Relaxed crystal structures

NaCaAsO4 (Pnma), relaxed in r2SCAN:
{"group": "Pnma", "cell": {"a": 11.477, "b": 6.64, "c": 5.219}, "sites": [["Na", "4a", 0, 0, 0], ["Ca", "4c", 0.2801, 0.25, 0.9934], ["As", "4c", 0.0972, 0.25, 0.4308], ["O", "4c", 0.103, 0.25, 0.7522], ["O", "4c", 0.4601, 0.25, 0.1867], ["O", "8d", 0.1672, 0.0503, 0.2943]]}
